Relaxed structures from a DFT study of CNC(CH2)NC adsorbed on Ru(0001) precovered with 7.9 CH per nm²

They can include metastable forms and reference structures, such as a clean host or a free molecule. Learned potentials proposed many of the starting structures, and made any amorphous part.

A slab (C12H10N2Ru64), relaxed in rev-vdW-DF2 with the first 32 atoms held:
88
Lattice="10.8425 0 0 -5.4212 9.3898 0 0 0 25" pbc="T T F"
Ru 0 1.565 6
Ru 2.711 1.565 6
Ru 5.421 1.565 6
Ru 8.132 1.565 6
Ru -1.355 3.912 6
Ru 1.355 3.912 6
Ru 4.066 3.912 6
Ru 6.777 3.912 6
Ru -2.711 6.26 6
Ru 0 6.26 6
Ru 2.711 6.26 6
Ru 5.421 6.26 6
Ru -4.066 8.607 6
Ru -1.355 8.607 6
Ru 1.355 8.607 6
Ru 4.066 8.607 6
Ru 1.355 0.783 8.138
Ru 4.066 0.783 8.138
Ru 6.777 0.783 8.138
Ru 9.487 0.783 8.138
Ru 0 3.13 8.138
Ru 2.711 3.13 8.138
Ru 5.421 3.13 8.138
Ru 8.132 3.13 8.138
Ru -1.355 5.477 8.138
Ru 1.355 5.477 8.138
Ru 4.066 5.477 8.138
Ru 6.777 5.477 8.138
Ru -2.711 7.825 8.138
Ru 0 7.825 8.138
Ru 2.711 7.825 8.138
Ru 5.421 7.825 8.138
Ru 0.015 1.557 10.243
Ru 2.708 1.575 10.238
Ru -1.351 3.93 10.242
Ru -2.716 6.255 10.243
Ru 0.007 6.253 10.239
Ru 5.416 6.257 10.245
Ru -4.07 8.599 10.243
Ru 5.447 1.566 10.266
Ru 8.149 1.575 10.261
Ru 1.369 3.923 10.254
Ru 4.082 3.907 10.292
Ru 6.771 3.917 10.266
Ru 2.713 6.271 10.293
Ru -1.365 8.602 10.253
Ru 1.372 8.622 10.265
Ru 4.069 8.601 10.266
Ru 3.977 0.762 12.315
Ru -0.063 7.76 12.316
Ru 1.373 0.786 12.369
Ru 0.032 3.145 12.443
Ru 2.664 3.109 12.38
Ru 1.311 5.449 12.384
Ru -1.343 5.485 12.37
Ru -2.706 7.824 12.406
Ru 6.782 0.782 12.53
Ru 9.519 0.777 12.534
Ru 8.147 3.15 12.535
Ru 4.044 5.461 12.546
Ru 6.776 5.481 12.46
Ru 5.431 7.811 12.459
Ru 5.396 3.109 12.599
Ru 2.682 7.81 12.601
C 5.321 1.442 13.734
C 0.178 1.601 13.718
C -1.233 4.038 13.718
C 1.204 8.571 13.736
C 8.172 1.577 13.79
C 3.917 3.842 13.754
C 6.809 3.976 13.789
C 2.58 6.157 13.754
C 5.492 6.291 13.757
C 4.148 8.588 13.787
N 4.389 0.812 14.471
N 0.188 8.084 14.472
C -1.007 8.806 14.525
C -2.255 8.086 14.63
H 0.208 1.572 14.818
H 3.783 3.775 14.844
H -1.245 4.082 14.818
H 2.454 6.074 14.844
H 8.142 1.56 14.889
H 6.795 4.007 14.887
H 5.458 6.271 14.857
H 4.17 8.561 14.886
H -2.162 7.074 15.033
H -3.085 8.675 15.031

A slab (C12H10N2Ru64), relaxed in rev-vdW-DF2 with the first 32 atoms held:
88
Lattice="10.8425 0 0 -5.4212 9.3898 0 0 0 25" pbc="T T F"
Ru 0 1.565 6
Ru 2.711 1.565 6
Ru 5.421 1.565 6
Ru 8.132 1.565 6
Ru -1.355 3.912 6
Ru 1.355 3.912 6
Ru 4.066 3.912 6
Ru 6.777 3.912 6
Ru -2.711 6.26 6
Ru 0 6.26 6
Ru 2.711 6.26 6
Ru 5.421 6.26 6
Ru -4.066 8.607 6
Ru -1.355 8.607 6
Ru 1.355 8.607 6
Ru 4.066 8.607 6
Ru 1.355 0.783 8.138
Ru 4.066 0.783 8.138
Ru 6.777 0.783 8.138
Ru 9.487 0.783 8.138
Ru 0 3.13 8.138
Ru 2.711 3.13 8.138
Ru 5.421 3.13 8.138
Ru 8.132 3.13 8.138
Ru -1.355 5.477 8.138
Ru 1.355 5.477 8.138
Ru 4.066 5.477 8.138
Ru 6.777 5.477 8.138
Ru -2.711 7.825 8.138
Ru 0 7.825 8.138
Ru 2.711 7.825 8.138
Ru 5.421 7.825 8.138
Ru 2.717 1.563 10.232
Ru 8.136 1.588 10.225
Ru -1.362 3.934 10.231
Ru 0.006 6.246 10.236
Ru 5.42 6.244 10.224
Ru -2.722 6.252 10.246
Ru -4.055 8.591 10.247
Ru 0 1.564 10.265
Ru 5.447 1.571 10.263
Ru 1.366 3.914 10.251
Ru 4.1 3.924 10.259
Ru 6.776 3.914 10.274
Ru 2.727 6.261 10.269
Ru -1.374 8.607 10.258
Ru 1.38 8.625 10.261
Ru 4.063 8.591 10.261
Ru 3.991 0.754 12.321
Ru -0.062 7.762 12.304
Ru 9.512 0.742 12.434
Ru 2.649 3.088 12.421
Ru -1.341 5.487 12.371
Ru 1.316 5.469 12.361
Ru -2.667 7.799 12.411
Ru 1.276 0.812 12.494
Ru 6.801 0.785 12.515
Ru 0.066 3.146 12.455
Ru 8.167 3.142 12.537
Ru 4.041 5.481 12.545
Ru 6.77 5.501 12.466
Ru 2.673 7.805 12.52
Ru 5.431 7.875 12.451
Ru 5.397 3.116 12.591
C 5.337 1.434 13.72
C -1.216 4.02 13.714
C 2.573 6.214 13.723
C 1.26 8.564 13.718
C 8.243 1.531 13.758
C 1.379 2.388 13.804
C 3.941 3.86 13.773
C 6.815 3.979 13.781
C 5.476 6.346 13.752
C 5.368 9.353 13.802
N 4.418 0.791 14.467
N 0.244 8.075 14.452
C -0.957 8.787 14.517
C -2.194 8.045 14.624
H -1.209 4.106 14.812
H 2.401 6.159 14.809
H 10.756 0.011 14.901
H 8.243 1.486 14.856
H 1.363 2.384 14.904
H 3.861 3.83 14.868
H 6.796 4.016 14.88
H 5.457 6.332 14.852
H -2.08 7.037 15.032
H -3.033 8.62 15.026

A slab (C12H10N2Ru64), relaxed in rev-vdW-DF2 with the first 32 atoms held:
88
Lattice="10.8425 0 0 -5.4212 9.3898 0 0 0 25" pbc="T T F"
Ru 0 1.565 6
Ru 2.711 1.565 6
Ru 5.421 1.565 6
Ru 8.132 1.565 6
Ru -1.355 3.912 6
Ru 1.355 3.912 6
Ru 4.066 3.912 6
Ru 6.777 3.912 6
Ru -2.711 6.26 6
Ru 0 6.26 6
Ru 2.711 6.26 6
Ru 5.421 6.26 6
Ru -4.066 8.607 6
Ru -1.355 8.607 6
Ru 1.355 8.607 6
Ru 4.066 8.607 6
Ru 1.355 0.783 8.138
Ru 4.066 0.783 8.138
Ru 6.777 0.783 8.138
Ru 9.487 0.783 8.138
Ru 0 3.13 8.138
Ru 2.711 3.13 8.138
Ru 5.421 3.13 8.138
Ru 8.132 3.13 8.138
Ru -1.355 5.477 8.138
Ru 1.355 5.477 8.138
Ru 4.066 5.477 8.138
Ru 6.777 5.477 8.138
Ru -2.711 7.825 8.138
Ru 0 7.825 8.138
Ru 2.711 7.825 8.138
Ru 5.421 7.825 8.138
Ru 2.708 1.565 10.25
Ru 8.148 1.579 10.246
Ru -1.359 3.942 10.224
Ru 0.005 6.246 10.239
Ru -2.714 6.257 10.243
Ru -4.064 8.597 10.229
Ru 0.005 1.557 10.253
Ru 5.441 1.577 10.26
Ru 1.359 3.925 10.254
Ru 4.1 3.92 10.257
Ru 6.776 3.913 10.274
Ru 2.719 6.265 10.277
Ru 5.417 6.261 10.25
Ru -1.368 8.599 10.257
Ru 1.374 8.625 10.262
Ru 4.074 8.599 10.252
Ru 3.993 0.755 12.321
Ru -0.059 7.758 12.315
Ru 1.337 0.831 12.383
Ru 0.058 3.114 12.448
Ru 2.643 3.097 12.432
Ru -1.336 5.484 12.375
Ru 1.327 5.483 12.372
Ru -2.704 7.819 12.402
Ru 6.781 0.787 12.525
Ru 9.49 0.763 12.453
Ru 8.17 3.141 12.538
Ru 4.039 5.46 12.547
Ru 6.782 5.484 12.462
Ru 5.439 7.833 12.458
Ru 5.392 3.114 12.595
Ru 2.691 7.812 12.599
C 5.324 1.44 13.729
C -1.204 4.013 13.712
C 1.216 8.576 13.735
C 8.215 1.559 13.77
C 1.357 2.299 13.779
C 3.936 3.85 13.784
C 6.819 3.973 13.782
C 2.578 6.172 13.76
C 5.497 6.3 13.751
C 4.177 8.65 13.77
N 4.395 0.807 14.472
N 0.202 8.086 14.468
C -0.997 8.804 14.521
C -2.243 8.078 14.624
H -1.196 4.095 14.81
H 8.197 1.507 14.867
H 1.377 2.244 14.877
H 3.867 3.82 14.88
H 6.797 4 14.881
H 2.454 6.094 14.85
H 5.458 6.281 14.85
H 4.154 8.636 14.869
H -2.145 7.067 15.029
H -3.075 8.661 15.027

A slab (C12H10N2Ru64), relaxed in rev-vdW-DF2 with the first 32 atoms held:
88
Lattice="10.8425 0 0 -5.4212 9.3898 0 0 0 25" pbc="T T F"
Ru 0 1.565 6
Ru 2.711 1.565 6
Ru 5.421 1.565 6
Ru 8.132 1.565 6
Ru -1.355 3.912 6
Ru 1.355 3.912 6
Ru 4.066 3.912 6
Ru 6.777 3.912 6
Ru -2.711 6.26 6
Ru 0 6.26 6
Ru 2.711 6.26 6
Ru 5.421 6.26 6
Ru -4.066 8.607 6
Ru -1.355 8.607 6
Ru 1.355 8.607 6
Ru 4.066 8.607 6
Ru 1.355 0.783 8.138
Ru 4.066 0.783 8.138
Ru 6.777 0.783 8.138
Ru 9.487 0.783 8.138
Ru 0 3.13 8.138
Ru 2.711 3.13 8.138
Ru 5.421 3.13 8.138
Ru 8.132 3.13 8.138
Ru -1.355 5.477 8.138
Ru 1.355 5.477 8.138
Ru 4.066 5.477 8.138
Ru 6.777 5.477 8.138
Ru -2.711 7.825 8.138
Ru 0 7.825 8.138
Ru 2.711 7.825 8.138
Ru 5.421 7.825 8.138
Ru 2.717 1.543 10.23
Ru -0.005 1.563 10.243
Ru -1.331 3.92 10.235
Ru -0.009 6.262 10.223
Ru 5.445 6.265 10.233
Ru -1.357 8.604 10.24
Ru 5.423 1.561 10.271
Ru 8.156 1.572 10.265
Ru 1.35 3.905 10.256
Ru 4.075 3.91 10.273
Ru 6.779 3.933 10.265
Ru -2.713 6.253 10.27
Ru 2.711 6.272 10.269
Ru -4.062 8.603 10.255
Ru 1.353 8.604 10.268
Ru 4.086 8.607 10.264
Ru 6.737 0.735 12.345
Ru 2.709 7.864 12.316
Ru 4.065 0.796 12.449
Ru -0.024 3.113 12.439
Ru 5.39 3.087 12.353
Ru 2.71 3.177 12.445
Ru 1.401 5.452 12.444
Ru 3.992 5.456 12.432
Ru 1.339 0.788 12.535
Ru 9.434 0.755 12.507
Ru 8.127 3.143 12.494
Ru -1.331 5.468 12.455
Ru 6.735 5.462 12.509
Ru -2.716 7.813 12.467
Ru 0.012 7.819 12.451
Ru 5.402 7.801 12.474
C 2.788 1.652 13.745
C -1.312 3.937 13.737
C 5.3 6.239 13.739
C 0.08 6.263 13.722
C -4.074 8.537 13.749
C -1.312 8.616 13.719
C 8.052 1.526 13.792
C -0.036 1.57 13.751
C 6.747 3.871 13.771
C 2.709 4.697 13.803
H -0.096 1.61 14.848
H 2.797 1.633 14.845
N 6.116 3.403 14.795
H -1.302 3.923 14.837
H 0.038 6.234 14.82
H 5.319 6.173 14.836
H -4.065 8.511 14.849
H -1.358 8.617 14.818
N 7.37 1.291 14.851
H 2.73 4.703 14.902
C 6.449 2.188 15.421
C 5.841 1.855 16.585
H 5.118 2.533 17.033
H 6.084 0.913 17.073

A slab (C12H10N2Ru64), relaxed in rev-vdW-DF2 with the first 32 atoms held:
88
Lattice="10.8425 0 0 -5.4212 9.3898 0 0 0 25" pbc="T T F"
Ru 0 1.565 6
Ru 2.711 1.565 6
Ru 5.421 1.565 6
Ru 8.132 1.565 6
Ru -1.355 3.912 6
Ru 1.355 3.912 6
Ru 4.066 3.912 6
Ru 6.777 3.912 6
Ru -2.711 6.26 6
Ru 0 6.26 6
Ru 2.711 6.26 6
Ru 5.421 6.26 6
Ru -4.066 8.607 6
Ru -1.355 8.607 6
Ru 1.355 8.607 6
Ru 4.066 8.607 6
Ru 1.355 0.783 8.138
Ru 4.066 0.783 8.138
Ru 6.777 0.783 8.138
Ru 9.487 0.783 8.138
Ru 0 3.13 8.138
Ru 2.711 3.13 8.138
Ru 5.421 3.13 8.138
Ru 8.132 3.13 8.138
Ru -1.355 5.477 8.138
Ru 1.355 5.477 8.138
Ru 4.066 5.477 8.138
Ru 6.777 5.477 8.138
Ru -2.711 7.825 8.138
Ru 0 7.825 8.138
Ru 2.711 7.825 8.138
Ru 5.421 7.825 8.138
Ru 0.016 1.557 10.227
Ru 2.711 1.562 10.238
Ru -1.349 3.894 10.24
Ru -2.721 6.269 10.241
Ru -4.063 8.62 10.225
Ru 5.423 1.557 10.262
Ru 8.132 1.565 10.259
Ru 1.358 3.91 10.255
Ru 4.063 3.912 10.261
Ru 6.779 3.912 10.258
Ru -0.002 6.253 10.262
Ru 2.724 6.271 10.261
Ru 5.425 6.253 10.26
Ru -1.355 8.606 10.258
Ru 1.378 8.607 10.264
Ru 4.054 8.596 10.275
Ru 0.036 7.821 12.348
Ru 4.055 0.779 12.383
Ru 2.704 3.124 12.384
Ru -1.316 5.499 12.393
Ru 1.376 5.505 12.35
Ru 2.686 7.809 12.418
Ru 1.4 0.803 12.471
Ru 6.772 0.764 12.458
Ru 9.504 0.808 12.522
Ru 5.408 3.121 12.537
Ru 8.117 3.14 12.454
Ru 0.037 3.192 12.46
Ru 4.047 5.479 12.459
Ru 6.781 5.451 12.454
Ru -2.637 7.823 12.464
Ru 5.456 7.819 12.524
C 5.359 1.443 13.721
C 8.11 1.574 13.74
C 0.094 1.663 13.744
C 3.935 3.912 13.724
C 5.424 6.223 13.741
C -3.932 8.631 13.749
C 4.004 8.564 13.721
C 6.838 3.94 13.765
C -0.09 4.648 13.861
C -1.444 6.985 13.864
H 5.296 1.411 14.819
H 8.044 1.607 14.837
H 0.087 1.675 14.844
H 3.876 3.875 14.822
H 5.421 6.153 14.838
H 3.906 8.51 14.816
H -3.93 8.622 14.848
H 6.812 3.924 14.864
N 0.203 4.974 15.047
N -1.009 7.076 15.048
C -0.241 6.118 15.717
C 0.082 6.304 17.022
H 0.679 5.56 17.543
H -0.262 7.194 17.543

A slab (C8H8Ru64), relaxed in rev-vdW-DF2 with the first 32 atoms held:
80
Lattice="10.8425 0 0 -5.4212 9.3898 0 0 0 25" pbc="T T F"
Ru 0 1.565 6
Ru 2.711 1.565 6
Ru 5.421 1.565 6
Ru 8.132 1.565 6
Ru -1.355 3.912 6
Ru 1.355 3.912 6
Ru 4.066 3.912 6
Ru 6.777 3.912 6
Ru -2.711 6.26 6
Ru 0 6.26 6
Ru 2.711 6.26 6
Ru 5.421 6.26 6
Ru -4.066 8.607 6
Ru -1.355 8.607 6
Ru 1.355 8.607 6
Ru 4.066 8.607 6
Ru 1.355 0.783 8.138
Ru 4.066 0.783 8.138
Ru 6.777 0.783 8.138
Ru 9.487 0.783 8.138
Ru 0 3.13 8.138
Ru 2.711 3.13 8.138
Ru 5.421 3.13 8.138
Ru 8.132 3.13 8.138
Ru -1.355 5.477 8.138
Ru 1.355 5.477 8.138
Ru 4.066 5.477 8.138
Ru 6.777 5.477 8.138
Ru -2.711 7.825 8.138
Ru 0 7.825 8.138
Ru 2.711 7.825 8.138
Ru 5.421 7.825 8.138
Ru 2.724 1.553 10.237
Ru 8.117 1.566 10.227
Ru -1.364 3.923 10.228
Ru 4.086 3.923 10.234
Ru 5.423 6.237 10.234
Ru -4.05 8.602 10.237
Ru 0.004 1.562 10.267
Ru 5.429 1.565 10.256
Ru 1.37 3.915 10.264
Ru 6.784 3.908 10.274
Ru 0.006 6.246 10.261
Ru -2.708 6.251 10.257
Ru 2.717 6.255 10.274
Ru -1.357 8.608 10.262
Ru 1.369 8.609 10.261
Ru 4.072 8.594 10.265
Ru 4.104 0.74 12.319
Ru -2.655 7.812 12.319
Ru -0.037 7.845 12.319
Ru 6.729 0.739 12.409
Ru 9.511 0.714 12.445
Ru 0.072 3.143 12.445
Ru 2.683 3.068 12.443
Ru -1.342 5.54 12.408
Ru 1.308 5.502 12.395
Ru 2.664 7.854 12.395
Ru 5.46 7.878 12.444
Ru 1.296 0.816 12.527
Ru 5.401 3.116 12.468
Ru 8.151 3.117 12.529
Ru 4.045 5.489 12.532
Ru 6.778 5.501 12.467
C 8.114 1.416 13.691
C 4.019 3.82 13.746
C 6.763 3.918 13.74
C -1.238 3.998 13.69
C 2.576 6.337 13.675
C 5.476 6.343 13.747
C 1.373 2.41 13.815
C 5.374 9.342 13.814
H 8.02 1.349 14.786
H 4.014 3.836 14.846
H 6.694 3.957 14.837
H -1.225 4.114 14.785
H 5.461 6.34 14.847
H 2.492 6.384 14.773
H 1.329 2.417 14.914
H 5.341 9.373 14.912
